Relaxed surfaces of Eu3Ta2O8 (I41/a)

Miller indices refer to the conventional cell with roughly a = 12.1 Å, c = 10.2 Å. A slab's termination, or an adsorbate's site, needn't be the most stable one. Unless it was free, the lattice is the bulk crystal's, which may come from another functional.

A (211) slab (36 Eu, 96 O and 24 Ta atoms, net moment 252 μB), relaxed in r2SCAN with the first 80 atoms held:
156
Lattice="9.9125 0 0 -2.0066 15.6439 0 0 0 31.282" pbc="T T F"
O 3.406 4.928 11.972
Ta 4.453 3.35 12.159
Eu 8.204 4.803 12.346
O 5.234 1.327 12.398
Eu 1.372 6.175 12.388
O 7.817 10.21 12.522
O 0.84 11.558 12.485
O 8.738 2.273 12.597
O 5.922 4.472 12.652
Eu 4.956 6.917 12.669
Eu 2.022 9.468 12.709
O 4.893 12.258 12.675
O -1.616 13.05 12.683
Ta 8.317 8.282 12.942
Ta -0.726 11.534 13.585
O -0.705 6.766 13.844
Eu 5.569 10.348 13.818
O 0.86 1.9 13.93
O 2.698 7.558 13.852
Eu 2.635 12.9 13.858
O 1.669 15.344 13.875
O 6.752 8.258 14.042
O -0.226 9.606 14.005
O 4.364 2.846 14.129
Eu 6.219 13.642 14.139
Eu -0.613 15.013 14.181
Ta 5.145 0.822 14.368
O 4.186 14.888 14.555
Ta 8.907 1.921 14.743
O 3.08 10.448 14.654
O 6.932 1.924 14.819
O 8.845 4.067 14.761
O 0.226 12.609 14.835
O 9.094 0.022 14.886
O 1.512 5.355 14.85
Eu 2.321 3.239 15.047
Eu 6.219 4.419 15.044
O 7.574 11.516 15.003
O 4.541 6.162 15.14
Ta 2.79 6.758 15.588
Ta -0.469 5.703 15.694
O 7.692 6.299 16.142
Eu 6.015 8.042 16.238
Eu 0 9.222 16.235
O 4.659 0.945 16.279
O 0.809 7.106 16.432
O 3.139 12.439 16.396
O 0.089 15.496 16.447
O 3.388 8.394 16.521
Ta 3.327 10.54 16.539
O 5.301 10.537 16.463
O 9.154 2.014 16.628
O 6.041 13.217 16.727
Ta 7.088 11.639 16.914
Eu 0.927 13.092 17.101
Eu 4.008 14.463 17.143
O 5.481 4.203 17.24
O 7.869 9.616 17.153
O 2.547 2.855 17.277
O -0.377 4.903 17.43
O 3.026 5.695 17.438
O 1.46 10.561 17.352
O -1.355 12.761 17.407
Eu 7.592 15.205 17.424
Eu 6.664 2.113 17.464
Ta 3.047 0.927 17.697
Ta 3.916 4.179 18.34
O 7.34 0.203 18.607
Eu 0.299 2.993 18.573
Eu 7.277 5.545 18.613
O 6.311 7.989 18.63
O 1.93 15.055 18.599
O 3.496 10.189 18.685
O 1.481 0.903 18.797
O 4.416 2.251 18.76
Eu 0.949 6.286 18.894
Eu 4.029 7.658 18.936
O 7 11.134 18.884
Ta 7.781 9.111 19.123
O 8.828 7.533 19.31
O 8.237 3.683 7.739
Eu 9.062 1.41 8.024
O 5.605 4.99 8.177
Ta 6.732 3.652 8.875
O -0.765 7.308 8.858
O 6.933 1.723 8.988
Eu 0.01 4.773 9.175
Eu 6.801 6.991 9.238
O 5.995 9.336 9.252
O 7.43 15.173 9.329
O 0.023 10.057 9.364
Eu 3.605 5.196 9.499
Ta 0.571 8.239 9.76
O 1.6 6.572 9.902
O 2.434 9.211 9.9
O 0.09 2.213 9.994
O 7.669 4.701 10.112
Eu 7.768 10.595 10.116
O 4.172 11.335 10.149
Eu 1.517 11.844 10.111
O 4.545 7.301 10.198
Ta 4.349 9.231 10.188
O 6.726 12.657 10.16
O -0.229 13.54 10.248
O 5.097 3.298 10.341
O 3.317 13.944 10.833
Ta 7.996 14.204 10.762
Ta 4.925 12.954 10.966
Eu 7.259 0.982 11.194
Eu 1.395 15.615 11.325
O 7.42 7.293 11.613
O 0.097 8.248 11.597
O 0.517 4.176 11.674
O 6.047 14.491 11.727
O 0.854 0.119 11.765
Ta 0.674 2.262 11.769
O 2.649 2.293 11.773
O 4.467 9.272 12.044
O 7.766 3.189 19.238
O -0.328 10.168 19.509
Ta 1.647 10.199 19.513
O 1.467 12.343 19.517
O 1.804 8.285 19.608
O 4.18 13.614 19.555
O 2.224 4.213 19.685
O 4.813 5.168 19.669
Eu -1.081 12.49 19.957
Eu 4.975 11.479 20.088
Ta 5.302 15.151 20.316
O 6.91 14.161 20.449
Ta 2.231 13.901 20.52
O 7.136 9.163 20.941
O 0.543 14.565 21.034
O 8.061 1.127 21.133
Ta 7.884 3.23 21.094
O 7.689 5.16 21.084
O 3.501 15.448 21.122
Eu 0.804 0.617 21.171
Eu 4.465 1.866 21.166
O 4.564 7.76 21.17
O 2.231 10.248 21.288
O -0.113 3.25 21.382
O 0.721 5.889 21.38
Ta 1.75 4.223 21.522
Eu 8.628 7.266 21.783
O 2.298 2.404 21.918
O 6.239 3.126 22.03
Eu 5.432 5.47 22.044
O 2.797 12.932 21.953
Eu 2.31 7.688 22.107
O 5.3 10.738 22.294
O 3.086 5.153 22.424
Ta 5.501 8.809 22.407
O 6.628 7.471 23.105
Eu 3.171 11.051 23.258
O 3.996 8.778 23.543

A (101) slab (24 Eu, 64 O and 16 Ta atoms, net moment 168 μB), relaxed in r2SCAN:
104
Lattice="9.9125 0 0 -2.6353 9.5558 0 0 0 30.528" pbc="T T F"
O 5.011 6.523 7.01
Eu 8.595 3.194 7.655
O 6.163 3.788 7.749
O 8.178 5.93 7.725
O 0.824 2.117 7.922
Ta 6.305 5.603 7.893
Eu -2.332 9.415 8.132
O -0.341 8.237 8.352
O 0.339 4.602 8.908
Eu 3.468 6.682 8.947
O 3.424 2.072 9.082
Ta -0.248 6.498 9.126
Ta 1.857 3.077 9.244
O 4.053 8.94 9.447
O 7.781 2.124 9.623
O 5.665 5.843 9.64
Eu 1.503 9.478 9.595
O 2.941 4.531 9.897
O 1.325 7.044 10.049
Eu 5.195 3.424 10.195
O 6.884 9.337 10.389
O -1.289 6.374 10.641
Ta 7.419 0.572 10.708
O 1.088 2.495 10.848
Eu 8.771 3.791 11.165
O 5.735 1.266 11.279
O 2.545 0.157 11.375
Eu 6.422 6.985 11.575
Ta 0.746 0.581 11.895
O 8.767 1.474 12.102
O 4.639 8.62 12.195
O 6.805 4.415 12.309
Eu 0.366 7.324 12.426
Eu 2.055 4.159 12.539
O 4.307 3.791 12.835
O -2.027 8.501 12.82
O 2.664 6.374 12.941
Eu 4.005 1.446 13.076
O -0.193 4.803 13.073
O 1.365 1.68 13.45
O 2.129 8.883 13.538
Ta 3.681 7.757 13.673
O 5.301 6.317 13.8
Ta 5.771 4.39 13.892
Eu 7.915 1.467 14.231
O 5.896 2.484 14.594
O -0.136 6.768 14.864
Eu 7.275 7.574 14.874
O 5.068 8.868 14.918
Ta -0.384 4.874 14.977
O 7.554 4.966 14.973
O 1.501 4.069 15.052
O -0.558 2.761 15.476
O 3.302 1.865 15.555
Ta 1.327 1.957 15.551
O 3.152 7.518 15.61
O 1.079 0.063 15.664
Eu 0.945 8.813 15.654
O 4.959 4.347 15.934
Eu 2.94 5.364 16.297
Ta 5.085 2.44 16.636
O 5.555 0.513 16.728
Ta 4.539 8.629 16.855
O 6.091 7.504 16.99
O -0.422 5.151 17.078
O 1.136 2.028 17.455
Eu 6.851 5.384 17.452
O 8.191 0.457 17.587
O 6.548 3.04 17.693
O 0.334 7.885 17.708
Eu 8.8 2.672 17.989
Eu -2.059 9.063 18.102
O 4.051 2.416 18.219
O 3.581 7.766 18.333
O 2.088 5.356 18.426
Ta 0.197 6.25 18.633
Eu 1.798 9.402 18.953
O 5.121 5.565 19.249
O -1.602 6.674 19.153
Eu 2.084 3.039 19.363
O -0.145 4.336 19.68
Ta 3.436 6.259 19.82
O 2.232 0.457 19.887
O 1.336 7.049 20.139
Eu 5.661 3.407 20.333
O 6.895 9.343 20.479
O 7.914 2.3 20.631
O 5.19 0.988 20.888
O 3.075 4.706 20.905
Eu 6.717 6.909 20.933
O 4.167 7.447 21.081
Ta -0.914 3.754 21.284
Ta 1.191 0.333 21.402
O 7.432 4.759 21.446
Eu 7.388 0.149 21.581
O 0.604 2.229 21.62
O -1.351 8.15 22.176
Eu 0.64 6.972 22.396
Ta 4.551 1.227 22.635
O 0.119 4.713 22.606
O 2.677 0.901 22.803
O 4.693 3.042 22.779
Eu 2.261 3.637 22.873
O 5.844 0.308 23.518

A (112) slab (36 Eu, 96 O and 24 Ta atoms, net moment 252 μB), relaxed in r2SCAN:
156
Lattice="9.9125 0 0 0 16.9865 0 0 0 28.5976" pbc="T T F"
O 6.225 10.397 7.415
Eu 7.365 12.435 7.429
O 4.876 15.43 7.748
O 0.123 5.88 7.902
Eu 2.895 16.905 7.964
O 9.438 11.538 8.072
Eu 6.261 0.298 8.274
Eu 1.454 13.418 8.494
O 3.978 12.814 8.736
O 8.308 16.317 8.73
O 5.962 7.47 8.774
Ta 6.406 9.277 8.842
Ta 1.235 5.221 9.15
O 8.237 9.114 9.171
O 2.845 3.941 9.281
Ta 4.741 14.419 9.344
O 2.541 6.784 9.351
O 6.844 13.587 9.375
O 4.278 1.239 9.459
O 1.656 1.277 9.648
Eu 9.209 1.562 9.599
Eu 4.673 5.582 9.623
Eu 8.3 6.597 9.581
Ta 9.772 10.506 9.626
O 6.906 2.043 9.741
O 0.155 3.787 9.711
O 3.034 15.275 9.676
O 1.341 11.635 10.084
O 9.86 14.402 10.058
Ta 8.068 15.124 10.231
O 6.073 15.805 10.18
O 6.973 4.763 10.252
O 0.691 8.883 10.29
Ta 3.086 2.305 10.438
O 5.684 10.083 10.375
Eu 3.556 11.382 10.642
O 0.587 6.136 10.761
O 8.748 11.094 11.043
Ta 2.09 7.627 11.117
Eu 1.305 16.32 11.11
Ta 6.76 3.178 11.212
O 4.798 3.3 11.205
O 4.595 13.62 11.362
O 8.631 16.691 11.37
O 3.053 9.221 11.519
Eu 6.626 12.103 11.544
O 3.733 6.66 11.628
O 8.628 2.528 11.762
O 7.946 14.002 11.91
Eu 5.15 16.967 11.888
O 3.074 0.947 11.98
Eu 0.199 4.227 12.108
O 7.581 7.01 12.103
Eu 0.316 12.858 12.106
O 2.252 3.243 12.208
Eu 5.305 8.497 12.305
Eu 8.917 8.996 12.546
O 2.156 14.687 12.53
O 6.609 1.517 12.73
O 1.167 7.666 12.882
O 2.735 12.114 12.867
O 6.762 4.414 13.005
Eu 4.172 4.892 13.037
O 0.585 0.87 13.126
Ta 8.508 0.913 13.131
Ta 3.696 13.735 13.125
O 6.901 10.116 13.437
O 4.998 15.39 13.593
Eu 2.083 9.966 13.747
Ta 2.358 1.856 13.758
Ta 7.441 6.094 13.774
O 9.777 10.853 13.831
O 5.346 12.512 13.844
O 9.39 5.224 14.061
O 5.741 6.869 14.114
Eu 7.297 14.151 14.139
O 8.356 16.273 14.122
O 4.381 9.833 14.219
O 3.839 2.907 14.379
O 2.48 5.871 14.484
O 8.743 7.516 14.536
O 9.776 13.454 14.476
Eu 0.923 15.575 14.459
O 2.874 0.228 14.754
O 8.356 1.887 14.767
Ta 0.779 6.646 14.823
Ta 5.863 10.884 14.84
Eu 6.137 2.774 14.851
O 3.222 14.336 15.005
O 1.319 2.624 15.16
Ta 9.624 11.827 15.466
O 7.636 11.869 15.471
Ta 4.524 15.992 15.473
Eu 4.048 7.848 15.56
O 1.458 8.325 15.592
O 5.485 0.626 15.73
O 7.053 5.074 15.716
O 1.612 11.222 15.868
Eu 9.215 3.744 16.052
O 6.064 15.04 16.068
Eu 2.915 4.242 16.293
O 5.969 9.497 16.39
O 0.639 5.73 16.494
Eu 8.021 8.513 16.49
Eu 7.904 16.869 16.491
O 5.146 11.793 16.617
Eu 3.07 12.759 16.71
O 0.275 15.724 16.687
O 9.505 10.212 16.835
O 4.487 6.08 16.97
Eu 1.594 0.637 17.053
O 5.167 3.519 17.079
O 9.501 13.035 17.227
O 3.625 16.107 17.236
O 3.422 9.44 17.392
Ta 1.46 9.562 17.386
Ta 6.13 5.113 17.481
Eu 6.915 13.406 17.488
O 9.385 1.646 17.555
O 7.633 6.603 17.837
Eu 4.664 1.358 17.955
O 2.536 2.657 18.223
Ta 5.134 10.435 18.159
O 7.529 3.857 18.307
O 1.247 7.977 18.345
O 2.148 13.922 18.418
Ta 0.152 14.602 18.367
O 6.879 1.105 18.514
O 8.272 15.324 18.539
O 8.065 8.953 18.886
O 1.315 10.697 18.857
O 6.564 11.463 18.95
O 5.186 14.452 18.922
Ta 8.361 2.233 18.972
Eu 9.833 6.143 19.017
Eu 3.547 7.158 18.975
Eu 8.923 11.178 18.998
O 3.942 11.501 19.139
O 5.679 5.956 19.246
O 1.376 16.14 19.222
O 5.375 8.799 19.317
Ta 3.479 15.307 19.254
O 9.896 3.626 19.427
Ta 6.985 7.519 19.448
Ta 1.814 3.463 19.756
O 2.258 5.27 19.824
O 9.824 13.41 19.868
O 4.242 16.912 19.861
Eu 6.766 16.308 20.104
Eu 1.959 12.442 20.324
O 8.695 1.202 20.526
Eu 5.325 12.821 20.634
O 8.098 6.859 20.696
O 3.345 14.296 20.85
Eu 0.855 0.305 21.169
O 1.995 2.343 21.183

A (100) slab (24 Eu, 64 O and 16 Ta atoms, net moment 168 μB), relaxed in r2SCAN with the first 40 atoms held:
104
Lattice="10.222 0 0 0 12.0113 0 0 0 27.3777" pbc="T T F"
Eu 2.251 3.554 11.636
Eu 0.305 9.56 11.636
O 8.316 5.297 11.734
O 4.461 11.302 11.734
O 3.914 5.525 11.961
O 8.864 11.53 11.961
O 8.685 2.512 12.303
O 4.093 8.517 12.303
Ta 10.189 0.986 12.446
O 1.253 5.624 12.367
Ta 2.589 6.992 12.446
O 1.303 11.63 12.367
Eu 4.806 1.548 12.54
Eu 7.971 7.554 12.54
O 6.129 3.791 12.6
O 6.648 9.797 12.6
O 1.018 2.215 13.582
Eu 9.917 4.458 13.642
O 1.537 8.22 13.582
Eu 2.86 10.463 13.642
Ta 5.078 5.02 13.736
Ta 7.7 11.025 13.736
O 6.364 0.381 13.814
O 6.414 6.387 13.814
O 3.574 3.494 13.879
O 9.204 9.5 13.879
O 9.025 0.481 14.221
O 3.753 6.487 14.221
O 3.205 0.709 14.448
O 9.572 6.715 14.448
Eu 7.362 2.452 14.546
Eu 5.415 8.457 14.546
Ta 2.522 2.358 15.108
Ta 0.033 8.364 15.108
O 5.761 4.359 15.385
O 7.017 10.365 15.385
O 1.358 4.133 15.613
O 1.197 10.138 15.613
O 8.919 3.726 15.712
O 3.858 9.732 15.712
O 9.148 0.728 7.923
O 3.629 6.733 7.923
O 1.574 0.415 8.027
Ta 2.466 5.259 8.013
O 0.981 6.421 8.027
Ta 0.089 11.265 8.013
O 5.622 1.455 8.142
O 7.155 7.461 8.142
O 4.071 4.048 8.28
O 8.706 10.054 8.28
Eu 0.39 2.456 8.569
Eu 2.166 8.462 8.569
Eu 7.344 0.295 9.289
Ta 5.104 2.753 9.275
Eu 5.433 6.301 9.289
Ta 7.673 8.758 9.275
O 1.672 4.328 9.475
O 0.883 10.334 9.475
O 8.956 3.65 9.712
O 6.313 4.251 9.716
O 3.821 9.655 9.712
O 6.464 10.256 9.716
Eu 10.13 5.891 10.111
Eu 2.647 11.897 10.111
O 3.721 2.097 10.41
O 9.056 8.103 10.41
O 6.457 1.971 10.672
O 6.321 7.976 10.672
O 0.668 1.669 10.814
O 1.887 7.674 10.814
Ta 7.671 3.631 11.064
Ta 5.106 9.637 11.064
Eu 7.835 5.946 16.134
Eu 4.943 11.952 16.134
Eu 2.744 5.869 16.241
Eu 10.033 11.874 16.241
O 1.085 1.733 16.424
O 1.471 7.739 16.424
O 3.687 2.295 16.627
O 9.09 8.3 16.627
O 6.686 1.665 16.663
O 6.091 7.67 16.663
Ta 0.11 3.576 17.135
Ta 2.445 9.582 17.135
Eu 5.285 3.713 17.706
Eu 7.492 9.719 17.706
O 9.631 5.28 17.773
O 3.147 11.286 17.773
O 4.077 5.747 18.128
O 8.701 11.752 18.128
O 9.07 2.447 18.156
O 3.708 8.452 18.156
Ta 7.398 1.141 18.285
Ta 5.379 7.147 18.285
O 1.469 3.593 18.431
O 1.087 9.598 18.431
Eu 2.313 1.448 18.502
O 6.713 5.708 18.454
Eu 0.242 7.454 18.502
O 6.064 11.713 18.454
O 6.712 2.507 19.418
O 6.066 8.512 19.418
Eu 8.268 4.335 19.578
Eu 4.51 10.341 19.578
